Relaxed crystal structures

Ca3Pt4Cd8 (Fm-3m), relaxed in PBEsol:
{"group": "Fm-3m", "cell": {"a": 13.43}, "sites": [["Ca", "24e", 0.2124, 0, 0], ["Pt", "4a", 0, 0, 0], ["Pt", "4b", 0.5, 0.5, 0.5], ["Pt", "24d", 0, 0.25, 0.25], ["Cd", "32f", 0.1648, 0.1648, 0.1648], ["Cd", "32f", 0.3804, 0.3804, 0.3804]]}

CaSb (Fm-3m), relaxed in r2SCAN:
{"group": "Fm-3m", "cell": {"a": 6.398}, "sites": [["Ca", "4a", 0, 0, 0], ["Sb", "4b", 0.5, 0.5, 0.5]]}
